Relaxed structures from a DFT study of interstitial H near the interface of orthorhombic Hf0.5Zr0.5O2(100) on amorphous SiO2

They can include metastable forms and reference structures, such as a clean host or a free molecule. Learned potentials proposed many of the starting structures, and made any amorphous part.

A periodic cell (HHf25O174Si37Zr25, charge +1), relaxed in r2SCAN:
262
Lattice="11.3069 0 0 0.0483 11.343 0 0 0 25.8547" pbc="T T T"
O 8.638 5.862 0.034
O 2.948 6.017 0.091
O 11.222 10.111 0.064
O 6.741 1.056 0.174
O 5.023 7.637 0.17
O 7.324 8.856 0.213
O 9.321 1.859 0.284
O 4.98 4.202 0.33
O 2.488 10.782 0.272
O 0.187 6.405 0.352
Hf 3.602 9.135 0.898
Zr 9.107 4.087 0.992
Zr 2.463 1.396 1.239
Hf 1.436 4.965 1.179
Zr 11.302 8.414 1.2
Hf 5.934 2.822 1.3
Zr 4.696 5.848 1.298
Zr 6.793 10.675 1.294
Hf 10.416 0.523 1.402
Hf 8.231 7.407 1.387
O 8.77 10.717 1.748
O 4.352 1.677 1.841
O 10.973 3.871 1.754
O 1.909 8.42 1.81
O 6.607 6.249 1.874
O 7.653 3.348 2.41
O 5.212 10.096 2.389
O 0.764 1.079 2.493
O 2.036 3.265 2.489
O 3.047 5.508 2.509
O 8.872 5.611 2.619
O 4.178 7.833 2.618
O 9.867 7.911 2.557
O 11.032 10.164 2.678
O 6.529 0.989 2.757
O 5.255 4.151 2.942
O 7.445 8.743 2.921
O 2.916 11.136 2.902
O 9.741 1.697 3.037
O 0.698 6.266 2.964
Zr 0.198 2.865 3.599
Zr 2.421 7.36 3.646
Zr 4.667 0.568 3.668
Zr 7.059 5.144 3.67
Zr 9.256 9.704 3.718
Hf 5.64 8.606 3.948
Hf 7.952 1.827 4.028
Hf 3.439 4.069 4.018
Hf 10.28 6.32 4.034
Hf 1.209 10.921 4.002
O 3.576 2.053 4.514
O 10.332 4.266 4.506
O 5.832 6.566 4.468
O 1.306 8.851 4.475
O 8.13 11.129 4.545
O 0.491 1.315 5.032
O 7.287 3.567 5.048
O 9.573 8.104 5.049
O 5.055 10.347 5.013
O 2.787 5.819 5.056
O 1.673 3.574 5.225
O 8.47 5.842 5.244
O 3.935 8.106 5.242
O 6.181 1.3 5.34
O 10.725 10.397 5.275
O 6.972 8.834 5.644
O 9.18 2.04 5.746
O 4.704 4.284 5.7
O 0.215 6.558 5.703
O 2.493 11.116 5.676
Zr 2.307 1.832 6.3
Zr 9.099 4.097 6.327
Zr 4.582 6.37 6.287
Zr 0.074 8.65 6.289
Zr 6.864 10.895 6.306
Hf 10.36 0.655 6.633
Hf 8.115 7.448 6.607
Hf 3.645 9.706 6.618
Hf 5.846 2.897 6.677
Hf 1.362 5.15 6.655
O 6.43 6.256 7.107
O 1.926 8.585 7.117
O 4.134 1.763 7.201
O 10.951 4.005 7.16
O 8.683 10.856 7.18
O 0.829 1.145 7.601
O 9.896 7.972 7.637
O 7.617 3.451 7.719
O 3.138 5.685 7.666
O 5.401 10.255 7.656
O 11.035 10.237 7.837
O 1.992 3.416 7.941
O 8.775 5.711 7.855
O 4.278 8.003 7.854
O 6.528 1.179 7.99
O 0.752 6.284 8.337
O 7.508 8.593 8.312
O 9.763 1.782 8.417
O 5.231 3.978 8.418
O 3.06 10.838 8.364
Zr 6.94 5.241 8.935
Zr 2.508 7.451 8.889
Zr 9.216 9.76 8.911
Zr 4.75 0.661 8.985
Zr 0.18 2.91 8.972
Hf 10.215 6.441 9.193
Hf 1.22 10.847 9.16
Hf 5.697 8.727 9.302
Hf 7.932 1.948 9.374
Hf 3.423 4.051 9.373
O 1.206 8.787 9.643
O 5.695 6.633 9.681
O 10.304 4.378 9.82
O 3.527 1.989 9.999
O 8.286 11.301 9.973
O 0.627 1.237 10.119
O 9.607 8.176 10.234
O 2.73 5.845 10.257
O 5.15 10.482 10.268
O 7.299 3.724 10.419
O 8.41 6.002 10.413
O 10.714 10.406 10.376
O 3.892 8.226 10.541
O 1.602 3.568 10.64
O 6.188 1.475 10.654
O 7.032 8.976 10.932
O 11.315 6.57 11.021
O 4.662 4.318 11.062
O 2.254 10.855 11.128
O 9.168 2.23 11.152
Zr 2.178 1.57 11.541
Zr 9.039 4.307 11.516
Zr 4.452 6.429 11.466
Zr 0.144 8.692 11.461
Hf 10.005 0.437 11.689
Zr 6.741 10.98 11.712
Hf 8.243 7.588 11.849
Hf 1.234 5.295 11.876
Hf 5.9 3.065 12.147
O 6.386 6.415 12.16
O 1.843 8.242 12.287
Hf 3.359 9.534 12.333
O 10.872 4.021 12.517
O 0.273 1.508 12.625
O 8.471 11.138 12.606
O 3.011 5.834 12.856
O 9.898 8.214 12.888
O 3.474 0.994 12.981
O 8.782 5.84 13.01
O 10.988 10.356 12.959
O 5.176 10.403 13.114
O 6.082 1.288 13.175
O 7.45 3.843 13.242
O 4.617 7.782 13.19
O 1.897 3.297 13.288
Si 0.28 2.902 13.426
O 7.291 8.336 13.526
O 4.528 3.438 13.599
Si 6.111 7.282 13.579
Si 4.791 0.514 13.819
O 0.8 5.879 13.794
Si 10.344 9.305 14.034
Si 7.816 5.186 14.168
O 2.699 9.885 14.184
Si 3.159 3.522 14.417
Si 2.278 6.146 14.352
O 6.495 6.068 14.626
O 0.311 8.732 14.828
O 11.02 2.717 14.874
O 9.205 9.619 15.134
O 2.887 4.904 15.201
O 2.542 7.469 15.216
Si 1.875 8.953 15.204
O 4.73 0.655 15.444
O 2.851 2.356 15.5
O 8.695 4.986 15.5
O 0.346 0.307 15.96
Si 11.059 1.787 16.196
Si 4.074 1.814 16.411
O 9.522 7.361 16.453
O 9.509 1.608 16.607
O 5.058 3.111 16.568
Si 9.218 8.953 16.63
Si 9.411 5.774 16.74
O 1.782 9.585 16.713
O 10.811 5.028 17.07
Si 0.536 10.527 17.15
O 0.563 2.648 17.297
O 7.485 3.038 17.416
O 7.791 9.148 17.42
O 10.447 9.703 17.397
Si 6.015 3.548 17.798
O 3.63 1.396 17.922
Si 8.727 2.159 17.905
Si 11.113 3.818 18.123
O 6.061 5.137 18.137
O 8.614 5.559 18.11
O 0.768 0.056 18.492
O 8.177 0.888 18.719
O 9.773 3.098 18.729
Si 7.113 8.906 18.899
Si 7.304 5.787 18.99
O 5.505 2.743 19.106
O 5.514 9.129 19.204
O 0.731 4.328 19.319
O 7.282 7.357 19.281
Si 4.192 1.845 19.402
O 1.377 6.896 19.659
O 7.902 9.886 19.915
Si 8.513 0.008 20.025
O 0.631 9.377 19.968
Si 0.368 10.956 19.982
O 4.628 0.527 20.208
O 10.133 11.236 20.243
O 7.418 5.003 20.391
Si 1.208 5.442 20.355
O 3.139 8.752 20.419
O 3.242 2.651 20.46
Si 1.606 8.249 20.524
Si 4.742 8.826 20.618
O 2.638 5.093 20.996
O 1.124 0.399 21.13
O 7.947 0.805 21.284
O 5.258 7.451 21.314
O 5.061 4.283 21.352
Si 3.528 3.871 21.53
O 0.165 5.574 21.599
Si 6.598 4.56 21.704
O 5.092 9.942 21.75
Si 4.681 0.165 21.79
O 1.076 7.99 22.043
O 7.288 3.221 22.264
Si 7.255 1.627 22.444
O 3.295 0.413 22.546
Si 1.705 0.61 22.608
O 5.747 1.075 22.596
O 6.585 5.755 22.806
Si 0.451 6.672 22.761
Si 5.54 6.99 22.838
O 3.264 3.62 23.114
O 1.333 2.042 23.264
O 4.157 6.617 23.581
O 10.417 6.831 23.643
O 6.242 8.191 23.701
O 1.183 10.833 23.656
O 8.115 1.344 23.795
O 1.618 6.22 23.773
Si 2.332 2.907 24.258
Si 2.872 6.871 24.543
H 11.15 4.181 24.856
O 10.259 4.569 24.99
O 2.709 8.402 25.046
Si 10.126 6.338 25.175
Si 5.965 8.673 25.19
Si 1.111 10.983 25.242
Si 7.945 1.877 25.28
O 3.154 1.957 25.276
O 1.504 3.847 25.32
O 7.452 3.379 25.626
O 5.25 10.078 25.584
O 0.603 1.09 25.842
O 9.727 7.908 25.826

A periodic cell (HHf25O174Si37Zr25, charge +2, net moment 1 μB), relaxed in r2SCAN:
262
Lattice="11.3069 0 0 0.0483 11.343 0 0 0 25.8547" pbc="T T T"
O 8.636 5.86 0.04
O 2.945 6.014 0.095
O 11.221 10.113 0.064
O 6.737 1.056 0.185
O 5.019 7.633 0.17
O 7.317 8.854 0.22
O 9.315 1.862 0.302
O 4.972 4.194 0.34
O 2.484 10.779 0.28
O 0.182 6.402 0.361
Hf 3.592 9.125 0.89
Zr 9.104 4.085 0.993
Zr 2.461 1.397 1.232
Hf 1.434 4.96 1.175
Zr 11.298 8.415 1.195
Hf 5.932 2.819 1.308
Zr 4.692 5.846 1.296
Zr 6.786 10.673 1.296
Hf 10.417 0.518 1.399
Hf 8.228 7.405 1.387
O 10.97 3.867 1.764
O 1.904 8.42 1.821
O 8.765 10.714 1.756
O 4.346 1.677 1.855
O 6.604 6.245 1.88
O 7.651 3.347 2.422
O 5.213 10.1 2.408
O 0.761 1.077 2.493
O 2.034 3.261 2.501
O 3.044 5.507 2.51
O 8.87 5.608 2.627
O 4.177 7.833 2.625
O 9.865 7.912 2.559
O 11.031 10.162 2.683
O 6.527 0.989 2.768
O 7.442 8.736 2.937
O 2.914 11.137 2.919
O 9.74 1.689 3.05
O 5.253 4.15 2.954
O 0.696 6.264 2.977
Zr 0.193 2.861 3.595
Zr 2.416 7.359 3.641
Zr 4.663 0.565 3.671
Zr 7.055 5.142 3.668
Zr 9.249 9.705 3.713
Hf 7.95 1.826 4.029
Hf 3.434 4.066 4.014
Hf 10.277 6.32 4.03
Hf 5.634 8.606 3.953
Hf 1.206 10.919 4.002
O 3.579 2.051 4.537
O 10.332 4.266 4.519
O 5.83 6.568 4.479
O 1.302 8.849 4.489
O 8.123 11.126 4.562
O 0.492 1.311 5.04
O 5.052 10.348 5.041
O 7.287 3.565 5.057
O 2.785 5.815 5.055
O 9.568 8.104 5.054
O 1.67 3.569 5.234
O 8.466 5.842 5.252
O 3.928 8.105 5.255
O 10.716 10.398 5.283
O 6.176 1.299 5.353
O 4.702 4.283 5.709
O 0.209 6.559 5.712
O 6.964 8.835 5.667
O 2.488 11.111 5.692
O 9.18 2.04 5.757
Zr 2.31 1.827 6.298
Zr 9.099 4.097 6.321
Zr 4.582 6.365 6.28
Zr 0.068 8.649 6.282
Zr 6.859 10.896 6.307
Hf 10.36 0.654 6.628
Hf 1.358 5.145 6.641
Hf 8.115 7.445 6.602
Hf 3.645 9.704 6.628
Hf 5.845 2.898 6.676
O 6.431 6.258 7.117
O 1.915 8.601 7.141
O 4.131 1.769 7.236
O 10.947 4.008 7.175
O 8.677 10.865 7.196
O 0.825 1.145 7.611
O 9.887 7.976 7.647
O 7.615 3.453 7.725
O 3.128 5.684 7.658
O 5.407 10.254 7.711
O 11.027 10.231 7.847
O 1.988 3.415 7.948
O 8.784 5.71 7.866
O 4.27 8.003 7.869
O 6.519 1.179 8.002
O 0.749 6.295 8.335
O 7.505 8.589 8.332
O 9.762 1.788 8.43
O 5.237 3.998 8.421
O 3.062 10.848 8.368
Zr 6.944 5.248 8.927
Zr 2.49 7.438 8.873
Zr 9.204 9.762 8.901
Zr 4.743 0.657 8.996
Zr 0.176 2.92 8.969
Hf 1.216 10.869 9.144
Hf 10.22 6.451 9.198
Hf 5.695 8.728 9.306
Hf 7.928 1.95 9.363
Hf 3.429 4.052 9.355
O 5.701 6.657 9.687
O 1.234 8.802 9.7
O 10.35 4.412 9.863
O 3.539 1.995 10.012
O 8.271 11.296 9.988
O 0.611 1.248 10.133
O 2.74 5.834 10.243
O 9.622 8.185 10.249
O 7.302 3.723 10.416
O 8.423 6.003 10.414
O 10.706 10.417 10.381
O 5.041 10.464 10.386
O 3.862 8.22 10.549
O 1.613 3.554 10.642
O 6.19 1.462 10.653
O 7.022 8.996 10.937
O 0.094 6.641 11.03
O 4.674 4.322 11.059
O 2.257 10.896 11.067
O 9.163 2.232 11.154
Zr 2.174 1.588 11.537
Zr 9.031 4.307 11.526
Zr 4.464 6.413 11.464
Zr 0.112 8.749 11.456
Hf 10.018 0.463 11.694
Zr 6.787 10.996 11.724
Hf 8.23 7.582 11.843
Hf 1.218 5.263 11.854
Hf 5.909 3.064 12.131
Hf 3.545 9.658 12.119
O 6.399 6.397 12.157
O 1.932 8.415 12.377
O 10.867 4.006 12.523
O 0.272 1.498 12.646
O 8.498 11.152 12.633
O 2.984 5.848 12.817
O 3.49 0.883 12.946
O 9.881 8.222 12.868
O 8.787 5.838 13.01
O 10.992 10.341 12.962
O 6.102 1.288 13.17
O 7.45 3.843 13.237
O 4.634 7.781 13.156
O 5.228 10.385 13.172
O 1.891 3.272 13.291
Si 0.268 2.893 13.448
O 7.299 8.324 13.522
O 4.503 3.381 13.566
Si 6.115 7.272 13.576
Si 4.822 0.517 13.827
O 0.796 5.868 13.776
Si 10.313 9.297 14.033
O 2.566 9.805 13.969
Si 7.82 5.184 14.172
Si 2.277 6.123 14.325
Si 3.156 3.495 14.415
O 6.491 6.058 14.622
O 0.272 8.662 14.801
O 10.997 2.722 14.89
Si 1.834 8.896 15.125
O 9.2 9.623 15.146
O 2.905 4.893 15.17
O 2.555 7.452 15.176
O 4.727 0.66 15.443
O 2.84 2.336 15.497
O 8.7 4.986 15.499
O 0.34 0.32 15.947
Si 11.031 1.785 16.213
Si 4.071 1.821 16.42
O 9.53 7.358 16.447
O 9.486 1.586 16.627
O 5.037 3.132 16.554
Si 9.245 8.949 16.645
O 1.837 9.623 16.578
Si 9.412 5.773 16.745
O 10.807 5.02 17.074
Si 0.588 10.526 17.112
O 0.538 2.633 17.318
O 7.467 3.062 17.38
O 10.519 9.676 17.367
O 7.835 9.16 17.45
Si 6.001 3.577 17.783
O 3.634 1.396 17.922
Si 8.687 2.172 17.905
Si 11.091 3.814 18.139
O 6.056 5.165 18.127
O 8.607 5.569 18.109
O 0.939 11.335 18.468
O 8.09 0.929 18.732
O 9.739 3.106 18.728
Si 7.133 8.918 18.923
Si 7.3 5.8 18.995
O 5.494 2.77 19.089
O 5.528 9.132 19.206
O 0.714 4.32 19.331
O 7.302 7.369 19.303
Si 4.199 1.854 19.402
O 1.365 6.891 19.662
O 7.912 9.911 19.935
Si 0.394 10.949 19.948
Si 8.521 0.038 20.006
O 0.596 9.363 20
O 10.156 11.296 20.076
O 4.656 0.537 20.197
O 7.406 5 20.385
Si 1.201 5.437 20.361
O 3.13 8.756 20.391
O 3.239 2.646 20.459
Si 1.6 8.243 20.528
Si 4.733 8.824 20.608
O 2.635 5.088 20.994
O 1.11 0.389 21.126
O 8.041 0.814 21.314
O 5.242 7.448 21.31
O 5.06 4.267 21.359
Si 3.524 3.867 21.531
O 0.161 5.569 21.606
Si 6.596 4.555 21.705
O 5.075 9.938 21.744
Si 4.693 0.167 21.778
O 1.102 7.975 22.056
O 7.297 3.221 22.265
Si 7.286 1.626 22.443
O 3.304 0.434 22.526
Si 1.711 0.608 22.597
O 5.783 1.054 22.575
O 6.578 5.755 22.803
Si 0.452 6.664 22.766
Si 5.532 6.99 22.833
O 3.258 3.62 23.116
O 1.331 2.034 23.264
O 4.151 6.618 23.582
O 10.418 6.832 23.648
O 6.234 8.191 23.7
O 1.204 10.828 23.653
O 8.122 1.348 23.81
O 1.609 6.202 23.787
Si 2.33 2.899 24.256
Si 2.866 6.862 24.542
H 11.144 4.175 24.854
O 10.257 4.566 24.998
O 2.696 8.393 25.052
Si 10.124 6.336 25.176
Si 5.961 8.67 25.19
Si 1.113 10.982 25.237
O 3.154 1.949 25.275
Si 7.941 1.878 25.29
O 1.505 3.834 25.331
O 7.447 3.38 25.639
O 5.245 10.074 25.595
O 0.601 1.088 25.84
O 9.723 7.907 25.828

A periodic cell (HHf25O174Si37Zr25, charge +2, net moment 1 μB), relaxed in r2SCAN:
262
Lattice="11.3069 0 0 0.0483 11.343 0 0 0 25.8547" pbc="T T T"
O 8.652 5.839 0.044
O 11.233 10.169 0.024
O 2.899 6.038 0.125
O 6.716 1.058 0.157
O 4.926 7.673 0.21
O 9.29 1.863 0.309
O 7.264 8.827 0.251
O 2.469 10.919 0.342
O 4.854 4.139 0.406
O 0.155 6.4 0.37
Zr 2.385 1.803 0.922
Zr 9.104 4.063 1.01
Zr 11.313 8.458 1.125
Hf 3.548 9.289 1.06
Hf 5.883 2.772 1.337
Hf 1.431 5.044 1.268
Zr 4.677 5.873 1.28
Zr 6.818 10.691 1.262
Hf 10.462 0.535 1.396
Hf 8.241 7.39 1.391
O 10.984 3.826 1.736
O 8.786 10.711 1.734
O 4.22 1.585 1.771
O 1.874 8.332 1.845
O 6.601 6.207 1.851
O 0.901 1.06 2.437
O 7.66 3.311 2.427
O 5.315 10.054 2.406
O 2.033 3.334 2.495
O 3.098 5.529 2.55
O 9.93 7.889 2.532
O 8.871 5.594 2.625
O 11.05 10.168 2.646
O 6.458 1.012 2.743
O 4.179 7.856 2.669
O 9.78 1.652 3.047
O 5.265 4.068 2.987
O 0.726 6.15 3.011
O 7.5 8.645 2.979
O 2.993 10.675 2.992
Zr 4.577 0.482 3.605
Zr 0.217 2.829 3.595
Zr 7.055 5.112 3.662
Zr 2.441 7.358 3.677
Zr 9.277 9.678 3.697
Hf 7.937 1.798 4.015
Hf 3.448 4.046 4.03
Hf 10.285 6.296 4.029
Hf 5.665 8.58 3.966
Hf 1.237 10.874 3.964
O 3.524 1.982 4.47
O 10.335 4.229 4.503
O 5.821 6.526 4.473
O 1.254 8.798 4.494
O 8.106 11.09 4.513
O 0.503 1.281 5.015
O 9.572 8.082 5.047
O 5.066 10.332 5.04
O 7.293 3.545 5.054
O 2.787 5.793 5.079
O 1.68 3.542 5.234
O 8.475 5.817 5.242
O 6.196 1.284 5.342
O 3.936 8.082 5.269
O 10.721 10.378 5.257
O 9.176 2.007 5.736
O 4.691 4.238 5.716
O 0.198 6.525 5.72
O 6.959 8.804 5.683
O 2.483 11.081 5.689
Zr 2.311 1.793 6.288
Zr 9.106 4.07 6.308
Zr 4.585 6.34 6.291
Zr 0.068 8.63 6.278
Zr 6.856 10.882 6.29
Hf 10.366 0.629 6.606
Hf 1.362 5.121 6.643
Hf 8.125 7.419 6.598
Hf 3.654 9.687 6.624
Hf 5.862 2.867 6.671
O 6.439 6.228 7.108
O 1.921 8.576 7.134
O 4.139 1.735 7.209
O 10.95 3.978 7.164
O 8.683 10.836 7.169
O 0.826 1.124 7.598
O 9.89 7.955 7.644
O 7.627 3.431 7.721
O 3.137 5.658 7.669
O 5.415 10.236 7.707
O 11.032 10.213 7.834
O 1.991 3.392 7.943
O 8.791 5.687 7.859
O 4.276 7.981 7.867
O 6.524 1.159 7.993
O 0.753 6.273 8.334
O 7.512 8.561 8.334
O 9.764 1.763 8.416
O 5.245 3.97 8.417
O 3.065 10.829 8.363
Zr 6.949 5.227 8.921
Zr 2.491 7.424 8.869
Zr 9.205 9.747 8.888
Zr 4.746 0.641 8.988
Zr 0.176 2.901 8.96
Hf 1.219 10.853 9.137
Hf 10.222 6.436 9.193
Hf 3.432 4.04 9.344
Hf 5.702 8.712 9.299
Hf 7.934 1.934 9.354
O 5.704 6.638 9.678
O 1.235 8.788 9.696
O 10.351 4.395 9.855
O 3.54 1.98 9.996
O 8.268 11.278 9.971
O 0.61 1.23 10.126
O 2.739 5.821 10.241
O 9.624 8.173 10.244
O 7.306 3.709 10.414
O 8.426 5.99 10.408
O 5.043 10.45 10.378
O 10.708 10.402 10.371
O 3.864 8.205 10.54
O 6.191 1.449 10.641
O 1.614 3.539 10.632
O 7.021 8.984 10.934
O 4.675 4.31 11.049
O 0.092 6.628 11.026
O 9.169 2.219 11.143
O 2.265 10.886 11.061
Zr 2.179 1.579 11.525
Zr 9.035 4.296 11.521
Zr 4.467 6.399 11.454
Zr 0.111 8.736 11.451
Hf 10.03 0.454 11.684
Zr 6.791 10.986 11.713
Hf 1.223 5.251 11.845
Hf 8.233 7.573 11.836
Hf 5.915 3.058 12.119
O 6.4 6.393 12.149
Hf 3.552 9.641 12.109
O 1.932 8.408 12.373
O 10.867 3.997 12.518
O 0.28 1.491 12.642
O 8.505 11.142 12.617
O 2.986 5.845 12.808
O 3.497 0.901 12.939
O 9.878 8.221 12.866
O 8.787 5.833 13.003
O 10.997 10.336 12.954
O 4.635 7.782 13.142
O 6.114 1.285 13.156
O 7.452 3.839 13.233
O 5.225 10.387 13.165
O 1.893 3.277 13.277
Si 0.274 2.888 13.442
O 7.301 8.319 13.517
O 4.512 3.389 13.557
Si 6.114 7.271 13.566
Si 4.829 0.524 13.814
O 0.795 5.869 13.763
Si 10.312 9.299 14.027
O 2.565 9.807 13.957
Si 7.815 5.184 14.164
Si 2.275 6.126 14.314
Si 3.159 3.503 14.398
O 6.482 6.054 14.611
O 0.27 8.664 14.798
O 11.005 2.72 14.887
Si 1.833 8.898 15.113
O 9.203 9.642 15.141
O 2.905 4.898 15.159
O 2.554 7.454 15.164
O 4.747 0.685 15.43
O 2.842 2.343 15.478
O 8.69 5.006 15.498
O 0.342 0.327 15.957
Si 11.026 1.789 16.214
Si 4.084 1.85 16.395
O 9.512 7.38 16.437
O 5.027 3.181 16.528
O 9.477 1.588 16.617
Si 9.238 8.972 16.643
O 1.842 9.624 16.566
Si 9.401 5.797 16.739
O 10.796 5.035 17.053
Si 0.596 10.524 17.11
O 0.521 2.642 17.326
O 7.465 3.117 17.312
O 10.524 9.679 17.365
O 7.831 9.2 17.453
Si 6.007 3.631 17.745
O 3.652 1.423 17.896
Si 8.657 2.205 17.868
Si 11.065 3.832 18.126
O 6.071 5.211 18.127
O 8.616 5.609 18.12
O 0.966 11.309 18.475
O 8.008 0.992 18.701
O 9.706 3.13 18.704
Si 7.105 8.965 18.919
O 5.516 2.815 19.049
Si 7.309 5.85 19.003
O 5.491 9.145 19.193
O 0.668 4.353 19.325
O 7.3 7.421 19.305
Si 4.226 1.896 19.362
O 1.257 6.95 19.657
O 7.846 9.988 19.932
Si 0.344 10.993 19.941
O 10.058 0.016 19.964
Si 8.469 0.111 19.972
O 0.52 9.413 20.099
O 4.706 0.591 20.157
Si 1.165 5.48 20.335
O 3.249 2.699 20.399
O 7.425 5.081 20.413
O 3.078 8.777 20.359
Si 1.547 8.278 20.546
Si 4.682 8.852 20.591
O 2.642 5.165 20.884
O 1.009 0.48 21.118
O 8.05 0.905 21.292
O 5.059 4.347 21.261
O 5.186 7.489 21.324
Si 3.528 3.95 21.43
O 0.187 5.553 21.634
Si 4.685 0.214 21.735
Si 6.571 4.628 21.702
O 5.015 9.977 21.718
O 1.114 7.965 22.085
O 7.24 3.281 22.273
O 3.271 0.529 22.404
Si 7.268 1.684 22.431
Si 1.686 0.693 22.555
O 5.779 1.071 22.559
O 6.484 5.799 22.829
Si 0.451 6.659 22.789
Si 5.456 7.053 22.858
O 3.264 3.753 23.031
O 1.332 2.147 23.194
O 4.066 6.735 23.617
O 10.394 6.813 23.639
O 1.247 10.91 23.637
O 6.171 8.238 23.734
O 8.11 1.414 23.797
O 1.572 6.221 23.861
Si 2.43 2.925 24.146
Si 2.801 6.964 24.619
H 11.101 4.12 24.772
O 3.282 1.836 24.978
O 10.26 4.546 24.992
Si 10.115 6.332 25.174
O 2.578 8.473 25.169
Si 5.884 8.688 25.235
Si 1.148 11.034 25.226
Si 7.919 1.905 25.29
O 1.738 3.643 25.509
O 5.206 10.107 25.638
O 7.403 3.391 25.676
O 0.565 1.154 25.756
O 9.704 7.915 25.805
